Relaxed surfaces of Sc2GaCo3 (R-3m)

Miller indices refer to the conventional cell with roughly a = 5.0 Å, c = 12.4 Å. A slab's termination, or an adsorbate's site, needn't be the most stable one. Unless it was free, the lattice is the bulk crystal's, which may come from another functional.

A (0001) slab (18 Co, 6 Ga and 12 Sc atoms, net moment 21.7 μB), relaxed in r2SCAN:
36
Lattice="4.9167 0 0 0 8.516 0 0 0 27.4244" pbc="T T F"
Ga 0 0 7.539
Sc 2.458 1.491 8.049
Sc 0 5.654 8.132
Co 0 1.449 9.526
Co 1.231 7.797 9.544
Co 3.686 7.797 9.544
Co 1.251 3.569 9.558
Co 3.666 3.569 9.558
Co 2.458 5.633 9.574
Sc 2.458 1.406 10.976
Sc 0 5.674 11.035
Ga 0 2.827 11.642
Ga 2.458 7.1 11.633
Sc 0 0.011 12.238
Sc 2.458 4.242 12.227
Co 2.458 0 13.712
Co 1.231 2.126 13.715
Co 3.686 2.126 13.715
Co 0 4.258 13.712
Co 1.231 6.39 13.71
Co 3.686 6.39 13.71
Sc 2.458 4.274 15.197
Sc 0 8.505 15.186
Ga 2.458 1.416 15.792
Ga 0 5.689 15.783
Sc 0 2.842 16.39
Sc 2.458 7.11 16.448
Co 2.458 2.883 17.85
Co 1.231 0.719 17.88
Co 3.686 0.719 17.88
Co 1.251 4.947 17.866
Co 3.666 4.947 17.866
Co 0 7.067 17.899
Sc 0 2.862 19.293
Sc 2.458 7.025 19.375
Ga 0 0 19.886

A (0001) slab (9 Co, 3 Ga and 6 Sc atoms, net moment 11.3 μB), relaxed in r2SCAN with the first 8 atoms held:
18
Lattice="4.9167 0 0 -2.4584 4.258 0 0 0 26.8118" pbc="T T F"
Sc 2.458 1.419 11.012
Ga 0 2.839 11.625
Sc 0 0 12.237
Co 2.458 0 13.712
Co -1.229 2.129 13.712
Co 1.229 2.129 13.712
Sc 0 0 15.187
Ga 2.458 1.419 15.8
Ga 0 0 7.57
Sc 2.458 1.419 8.017
Co 0 1.417 9.562
Co -1.231 3.549 9.562
Co 1.231 3.549 9.562
Sc 0 2.839 16.424
Co 1.211 0.699 17.894
Co 3.706 0.699 17.894
Co 2.458 2.86 17.894
Sc 0 2.839 19.28

A (01-12) slab (18 Co, 6 Ga and 12 Sc atoms, net moment 22.3 μB), relaxed in r2SCAN:
36
Lattice="5.0485 0 0 0 9.8334 0 0 0 25.4634" pbc="T T F"
Ga 2.786 2.461 7.497
Co 0.273 2.461 7.763
Sc 1.373 4.923 8.241
Sc 1.385 9.825 8.24
Co 4.001 1.135 9.196
Co 3.998 3.783 9.197
Co 3.941 6.207 9.277
Co 3.939 8.544 9.276
Sc 1.569 2.456 10.086
Sc 1.558 7.374 10.138
Ga 0.285 -0.001 10.956
Co 2.786 0.003 10.964
Ga 0.281 4.917 10.953
Co 2.785 4.917 10.972
Sc 3.994 2.463 11.802
Sc 3.999 7.372 11.824
Co 1.589 1.237 12.726
Co 1.587 3.688 12.732
Co 1.585 6.138 12.738
Co 1.587 8.604 12.732
Sc 4.224 0.003 13.64
Sc 4.228 4.912 13.662
Co 0.389 2.458 14.491
Ga 2.893 2.458 14.511
Co 0.389 7.372 14.499
Ga 2.89 7.376 14.507
Sc 1.616 0.001 15.326
Sc 1.605 4.919 15.378
Co 4.282 1.168 16.186
Co 4.284 8.665 16.188
Co 4.225 3.592 16.266
Co 4.221 6.24 16.268
Sc 1.801 2.452 17.223
Sc 1.79 7.383 17.224
Co 2.901 4.914 17.701
Ga 0.389 4.914 17.966

A (01-15) slab (36 Co, 12 Ga and 24 Sc atoms, net moment 42.5 μB), relaxed in r2SCAN:
72
Lattice="8.5927 0 0 -2.8133 9.4224 0 0 0 27.8541" pbc="T T F"
Co 2.214 3.227 7.838
Sc 6.872 2.045 8.182
Sc 5.424 6.752 8.272
Ga 4.542 3.917 8.396
Ga 3.196 8.654 8.438
Sc 3.739 1.069 8.573
Sc 2.294 5.866 8.566
Co 0.901 1.576 8.735
Co 0.208 3.896 8.722
Co -0.466 6.374 8.784
Co -1.132 8.545 8.799
Co 6.685 4.555 9.601
Co 5.299 9.288 9.653
Sc 2.506 3.315 10.375
Sc 1.095 8.025 10.456
Co 5.99 0.529 10.637
Co 5.305 2.845 10.632
Co 4.6 5.241 10.638
Co 3.901 7.561 10.647
Ga 1.754 0.529 10.761
Ga 0.341 5.232 10.753
Sc -0.48 2.43 10.88
Sc -1.847 7.14 10.906
Co 3.901 1.166 11.763
Co 2.496 5.877 11.758
Sc 5.431 9.318 12.649
Sc 6.841 4.609 12.651
Ga 6.071 1.815 12.813
Ga 4.67 6.523 12.821
Co 1.797 1.819 12.877
Co 1.093 4.177 12.874
Co 0.394 6.531 12.882
Co -0.308 8.886 12.885
Sc 3.885 3.733 12.986
Sc 2.492 8.433 13.023
Co -0.324 2.469 13.924
Co -1.725 7.181 13.931
Sc 4.052 1.217 14.831
Sc 2.659 5.917 14.868
Co 6.852 0.764 14.969
Ga 1.874 3.127 15.033
Co 6.149 3.12 14.972
Co 5.451 5.474 14.98
Ga 0.472 7.836 15.041
Co 4.747 7.831 14.977
Sc 1.113 0.332 15.205
Sc -0.298 5.041 15.203
Co 4.047 3.774 16.097
Co 2.643 8.484 16.091
Sc -0.202 2.511 16.948
Sc -1.57 7.22 16.974
Ga 6.202 4.419 17.101
Ga 4.79 9.122 17.093
Co 2.643 2.09 17.207
Co 1.944 4.41 17.216
Co 1.239 6.806 17.222
Co 0.553 9.121 17.217
Sc 5.448 1.626 17.398
Sc 4.038 6.335 17.479
Co 1.244 0.363 18.201
Co -0.142 5.096 18.253
Co 7.676 1.106 19.055
Co 7.01 3.277 19.07
Co 6.335 5.755 19.132
Co 5.642 8.075 19.119
Sc 4.25 3.785 19.288
Sc 2.804 8.582 19.281
Ga 3.348 0.997 19.416
Ga 2.001 5.734 19.458
Sc 1.12 2.899 19.582
Sc -0.328 7.605 19.672
Co 4.33 6.424 20.016

A (10-11) slab (18 Co, 6 Ga and 12 Sc atoms, net moment 22.7 μB), relaxed in r2SCAN with the first 16 atoms held:
36
Lattice="5.0485 0 0 0.2601 8.5888 0 0 0 26.9942" pbc="T T F"
Sc 3.959 2.207 11.481
Sc 1.565 6.502 11.481
Co 1.327 0.74 11.956
Co 3.981 5.034 11.956
Sc 1.35 3.567 12.431
Sc 4.004 7.861 12.431
Co 0.13 1.48 13.972
Ga 2.654 1.48 13.972
Co 3.981 3.627 13.972
Ga 0.26 5.774 13.972
Co 2.784 5.774 13.972
Co 1.587 7.921 13.972
Sc 1.565 3.687 15.513
Sc 4.219 7.981 15.513
Co 3.981 2.22 15.987
Co 1.587 6.514 15.987
Sc 3.991 4.98 7.463
Co 1.282 3.683 8.04
Co 3.866 7.584 8.092
Sc 1.454 6.597 8.336
Sc 3.566 1.932 8.369
Ga 0.027 0.058 9.904
Co 1.306 2.167 9.932
Ga 2.682 4.299 9.918
Co 2.529 0.003 9.965
Co 0.14 4.325 9.954
Co 4.038 6.413 10
Sc 4.002 5.067 16.472
Sc 1.376 0.779 16.666
Co 3.984 0.78 17.825
Co 2.808 3.092 17.839
Co 0.296 7.13 17.868
Ga 0.296 2.966 18.107
Co 1.562 5.104 18.058
Ga 2.837 7.252 18.104
Sc 4.124 5.132 19.401

A (10-17) slab (42 Co, 14 Ga and 28 Sc atoms, net moment 52 μB), relaxed in r2SCAN:
84
Lattice="4.9167 0 0 0 21.5536 0 0 0 26.4465" pbc="T T F"
Co 2.458 2.796 7.556
Sc 0 17.873 7.798
Sc 2.458 6.853 7.895
Ga 2.458 9.681 8.339
Ga 0 20.658 8.264
Co 1.207 4.486 8.521
Co 3.709 4.486 8.521
Co 1.257 15.338 8.518
Co 3.66 15.338 8.518
Sc 0 2.003 8.621
Sc 2.458 12.559 8.735
Co 2.458 17.244 9.086
Sc 2.458 0.018 9.207
Co 0 6.347 9.256
Sc 0 10.569 9.302
Ga 0 13.559 9.715
Co 1.215 19.165 9.886
Co 3.702 19.165 9.886
Ga 2.458 2.88 10.01
Co 1.25 8.257 10.021
Co 3.667 8.257 10.021
Sc 0 16.57 10.452
Sc 2.458 5.763 10.626
Co 0 21.134 10.738
Co 2.458 10.262 10.78
Sc 2.458 14.755 10.848
Sc 0 3.958 11.087
Co 1.22 12.206 11.483
Co 3.697 12.206 11.483
Ga 2.458 17.679 11.514
Co 1.235 1.471 11.594
Co 3.682 1.471 11.594
Ga 0 6.851 11.704
Sc 2.458 20.547 12.03
Sc 0 9.701 12.133
Co 0 14.177 12.291
Co 2.458 3.42 12.48
Sc 0 18.739 12.625
Sc 2.458 7.926 12.84
Co 1.225 16.173 13.116
Co 3.692 16.173 13.116
Ga 0 0 13.223
Ga 2.458 10.777 13.223
Co 1.225 5.38 13.33
Co 3.692 5.38 13.33
Sc 2.458 13.627 13.606
Sc 0 2.815 13.821
Co 2.458 18.133 13.967
Co 0 7.376 14.156
Sc 0 11.853 14.313
Sc 2.458 1.007 14.417
Ga 0 14.703 14.742
Ga 2.458 3.875 14.933
Co 1.235 20.082 14.853
Co 3.682 20.082 14.853
Co 1.22 9.348 14.963
Co 3.697 9.348 14.963
Sc 0 17.595 15.359
Sc 2.458 6.798 15.598
Co 0 0.42 15.709
Co 2.458 11.291 15.667
Sc 2.458 15.791 15.821
Sc 0 4.983 15.995
Co 1.25 13.297 16.426
Co 3.667 13.297 16.426
Ga 2.458 18.673 16.436
Co 1.215 2.389 16.561
Co 3.702 2.389 16.561
Ga 0 7.995 16.731
Sc 0 10.985 17.145
Co 0 15.207 17.191
Sc 2.458 21.536 17.24
Co 2.458 4.31 17.361
Sc 2.458 8.994 17.711
Sc 0 19.55 17.826
Co 1.257 6.216 17.928
Co 3.66 6.216 17.928
Co 1.207 17.068 17.925
Co 3.709 17.068 17.925
Ga 2.458 11.873 18.107
Ga 0 0.896 18.182
Sc 0 3.681 18.649
Sc 2.458 14.7 18.552
Co 2.458 18.758 18.891

A (11-23) slab (30 Co, 10 Ga and 20 Sc atoms, net moment 38.2 μB), relaxed in r2SCAN:
60
Lattice="8.5927 0 0 3.1189 9.6032 0 0 0 25.4918" pbc="T T F"
Co 3.695 5.506 7.783
Sc 7.952 4.204 8.168
Sc 9.49 8.82 8.173
Ga 5.999 6.249 8.444
Ga 4.46 1.398 8.467
Co 8.591 1.287 8.619
Sc 2.367 3.388 8.648
Co 10.235 6.057 8.639
Co 5.155 3.83 8.696
Sc 3.933 8.203 8.687
Co 6.772 8.674 8.775
Co 6.585 2.078 9.521
Co 8.133 6.843 9.535
Sc 2.208 0.741 10.31
Sc 3.766 5.562 10.328
Co 7.983 0.324 10.614
Ga 8.756 2.769 10.577
Co 5.982 7.57 10.65
Ga 10.3 7.569 10.608
Co 4.421 2.767 10.651
Co 9.522 5.12 10.668
Sc 6.698 4.79 10.894
Sc 8.248 9.586 10.888
Co 2.33 3.425 11.682
Co 3.894 8.234 11.675
Sc 6.579 2.07 12.423
Sc 8.141 6.876 12.43
Co 3.746 1.711 12.746
Ga 4.526 4.111 12.748
Co 8.82 4.107 12.748
Co 5.305 6.512 12.746
Ga 6.084 8.914 12.744
Co 10.384 8.918 12.744
Sc 0.913 1.351 13.069
Sc 2.47 6.149 13.062
Co 6.716 4.791 13.817
Co 8.28 9.6 13.81
Sc 2.362 3.439 14.604
Sc 3.913 8.235 14.598
Co 3.071 0.655 14.841
Co 4.628 5.455 14.842
Co 9.681 7.905 14.824
Ga 7.328 0.653 14.915
Co 8.101 3.098 14.878
Ga 8.903 5.456 14.884
Sc 5.284 2.681 15.182
Sc 6.845 7.463 15.163
Co 0.906 1.344 15.971
Co 2.477 6.182 15.956
Co 3.838 4.35 16.717
Sc 5.125 0.034 16.844
Sc 6.678 4.822 16.805
Co 5.455 9.195 16.796
Co 7.493 2.135 16.873
Co 8.968 6.968 16.853
Ga 3.032 2.024 17.025
Ga 4.611 6.776 17.048
Sc 9.714 4.205 17.319
Sc 11.252 8.821 17.324
Co 6.916 7.519 17.708

A (20-25) slab (42 Co, 14 Ga and 28 Sc atoms, net moment 51.4 μB), relaxed in r2SCAN:
84
Lattice="9.8334 0 0 -2.4584 10.9581 0 0 0 26.2555" pbc="T T F"
Ga 7.378 10.726 7.552
Sc 7.361 6.261 7.742
Sc 2.459 5.667 7.827
Co 2.468 3.169 8.363
Co 7.434 3.491 8.39
Co -1.26 8.786 8.496
Co 6.169 8.79 8.504
Co 1.276 8.803 8.576
Co 3.654 8.812 8.584
Sc 2.633 0.461 8.719
Sc 7.247 0.438 8.766
Sc 0.034 2.42 8.939
Sc 4.907 2.75 8.924
Ga 0.014 6.739 9.008
Ga 4.893 6.748 9.026
Co 8.615 4.788 9.871
Co 6.177 4.86 9.918
Co 7.367 10.263 9.932
Co 2.467 10.378 9.865
Co 1.212 4.763 9.954
Co 3.657 4.819 9.998
Sc 2.447 7.296 10.479
Sc 7.383 7.31 10.548
Ga 7.373 2.715 10.646
Ga 2.458 2.705 10.69
Sc 0.015 9.203 10.828
Sc 4.896 9.173 10.855
Co 1.239 0.7 11.493
Co 3.682 0.721 11.5
Co 6.157 0.726 11.497
Co 8.59 0.708 11.483
Co 0.004 6.159 11.536
Co 4.909 6.178 11.539
Sc -0.002 3.158 12.094
Sc 4.921 3.182 12.103
Ga 2.457 9.646 12.316
Ga 7.371 9.638 12.339
Sc 2.45 5.046 12.493
Sc 7.389 5.038 12.458
Co 2.458 2.086 13.128
Co 7.375 2.086 13.128
Co -1.222 7.56 13.13
Co 1.229 7.565 13.128
Co 3.68 7.571 13.125
Co 6.146 7.565 13.128
Sc 0.008 10.084 13.762
Sc 4.903 10.092 13.797
Ga 0.002 5.484 13.939
Ga 4.921 5.493 13.917
Sc -0.004 0.991 14.153
Sc 4.919 1.015 14.161
Co 2.454 8.971 14.72
Co 7.383 8.953 14.716
Co 8.593 3.446 14.759
Co 1.235 3.451 14.755
Co 3.678 3.472 14.762
Co 6.16 3.465 14.773
Sc 2.444 5.928 15.428
Sc 7.396 5.957 15.4
Ga 2.459 1.467 15.565
Ga 7.377 1.458 15.609
Sc 4.908 7.821 15.708
Sc 0.012 7.834 15.776
Co 4.925 4.868 16.324
Co -1.199 10.311 16.258
Co 6.115 10.27 16.338
Co 1.247 10.367 16.302
Co -0.008 4.752 16.391
Co 3.676 10.343 16.385
Ga 2.444 8.391 17.247
Ga 7.399 8.383 17.23
Sc 0.009 1.423 17.331
Sc 4.883 1.753 17.316
Sc 2.284 3.711 17.536
Sc 7.503 3.735 17.49
Co -1.196 6.318 17.671
Co 1.183 6.328 17.68
Co 3.719 6.345 17.76
Co 6.123 6.341 17.752
Co 7.316 0.681 17.866
Co 2.449 1.003 17.893
Sc -0.001 9.463 18.429
Sc 4.93 8.87 18.513
Ga 4.914 4.405 18.703

A (21-31) slab (42 Co, 14 Ga and 28 Sc atoms, net moment 55.5 μB), relaxed in r2SCAN:
84
Lattice="5.0485 0 0 0.7803 21.6914 0 0 0 26.0737" pbc="T T F"
Co 3.891 4.92 7.67
Sc 4.262 9.595 7.776
Sc 2.211 20.42 7.776
Ga 0.318 6.983 8.158
Ga 3.19 17.786 8.253
Co 1.475 1.583 8.422
Co 2.82 6.977 8.471
Co 4.357 12.42 8.481
Co 0.685 17.822 8.505
Sc 1.37 4.345 8.691
Sc 4.289 15.181 8.751
Sc 3.926 2.536 9.07
Co 1.586 8.893 9.089
Sc 1.77 13.331 9.092
Co 4.52 19.733 9.096
Co 2.524 0.006 9.834
Ga 5.022 0.008 9.793
Ga 2.878 10.846 9.832
Co 1.894 16.213 9.761
Co 4.035 5.422 9.859
Co 5.429 10.829 9.862
Sc 4.017 8.25 10.463
Sc 1.879 19.097 10.46
Co 1.283 2.031 10.642
Co 4.194 12.855 10.68
Sc 1.57 6.582 10.834
Sc 4.502 17.409 10.816
Ga 2.662 3.972 11.386
Co 5.183 3.99 11.443
Ga 0.543 14.813 11.357
Co 3.047 14.839 11.392
Co 1.579 9.418 11.471
Co 4.501 20.281 11.461
Sc 3.741 1.391 12.014
Sc 1.597 12.223 12.04
Co 1.866 16.805 12.231
Co 3.988 5.964 12.262
Sc 2.062 21.46 12.438
Sc 4.187 10.607 12.462
Co 1.327 2.551 13.037
Ga 5.305 7.976 13.046
Co 4.242 13.396 13.037
Ga 3.178 18.817 13.028
Co 5.703 18.816 13.023
Co 2.78 7.977 13.051
Sc 1.373 5.333 13.636
Sc 4.296 16.185 13.612
Co 1.569 9.988 13.843
Co 4.495 20.828 13.812
Sc 1.838 14.57 14.033
Sc 3.962 3.71 14.06
Co 2.52 1.111 14.631
Co 3.982 6.511 14.613
Co 1.855 17.375 14.602
Ga 5.041 1.129 14.687
Ga 2.892 11.98 14.717
Co 5.436 11.954 14.682
Sc 1.864 20.211 15.24
Sc 3.981 9.384 15.258
Co 1.371 3.071 15.432
Co 4.289 13.938 15.393
Sc 1.555 7.696 15.614
Sc 4.466 18.543 15.61
Co 5.179 5.095 16.239
Ga 5.605 15.947 16.241
Co 3.054 15.964 16.211
Co 4.448 21.371 16.215
Ga 2.681 5.093 16.28
Co 1.541 10.58 16.313
Sc 3.777 2.565 17.004
Co 3.963 7.06 16.978
Sc 1.665 13.461 16.981
Co 1.848 17.899 16.984
Sc 4.194 11.612 17.323
Sc 1.284 0.756 17.382
Co 2.749 8.971 17.569
Co 4.126 14.372 17.593
Co 5.663 19.816 17.603
Co 1.179 3.518 17.651
Ga 5.293 9.007 17.821
Ga 3.116 19.809 17.916
Sc 1.224 6.372 18.298
Sc 4.221 17.197 18.298
Co 3.812 0.182 18.403

A (02-21) slab (30 Co, 10 Ga and 20 Sc atoms, net moment 37.4 μB), relaxed in r2SCAN:
60
Lattice="4.9167 0 0 0 16.9388 0 0 0 25.3945" pbc="T T F"
Ga 0 0.097 7.58
Sc 2.458 13.22 8.224
Sc 0 4.735 8.281
Sc 0 7.851 8.53
Co 2.458 6.365 8.646
Co 0 14.851 8.63
Co 1.171 1.933 8.701
Co 3.746 1.933 8.701
Co 1.279 10.417 8.692
Co 3.638 10.417 8.692
Sc 2.458 16.272 8.689
Ga 0 12.447 9.398
Ga 2.458 3.909 9.451
Sc 2.458 8.569 10.313
Sc 0 0.111 10.42
Co 1.205 5.827 10.559
Co 3.712 5.827 10.559
Co 0 10.07 10.607
Co 1.256 14.322 10.561
Co 3.661 14.322 10.561
Co 2.458 1.614 10.659
Sc 2.458 11.549 10.783
Sc 0 3.096 10.87
Ga 0 7.751 11.592
Ga 2.458 16.223 11.692
Sc 0 12.498 12.387
Sc 2.458 4.009 12.476
Co 1.234 1.233 12.73
Co 3.682 1.233 12.73
Co 0 5.46 12.697
Co 1.234 9.687 12.664
Co 3.682 9.687 12.664
Co 2.458 13.929 12.697
Sc 2.458 6.911 12.918
Sc 0 15.361 13.008
Ga 2.458 11.636 13.702
Ga 0 3.169 13.803
Sc 0 7.824 14.525
Sc 2.458 16.31 14.611
Co 2.458 9.306 14.735
Co 0 0.85 14.787
Co 1.205 5.093 14.836
Co 3.712 5.093 14.836
Co 1.256 13.537 14.833
Co 3.661 13.537 14.833
Sc 0 10.809 14.975
Sc 2.458 2.351 15.081
Ga 2.458 7.011 15.944
Ga 0 15.412 15.997
Co 1.279 0.503 16.703
Co 3.638 0.503 16.703
Co 2.458 4.555 16.749
Co 1.171 8.987 16.694
Co 3.746 8.987 16.694
Sc 2.458 11.587 16.705
Co 0 13.008 16.764
Sc 0 3.069 16.865
Sc 0 6.185 17.114
Sc 2.458 14.639 17.171
Ga 0 10.823 17.815
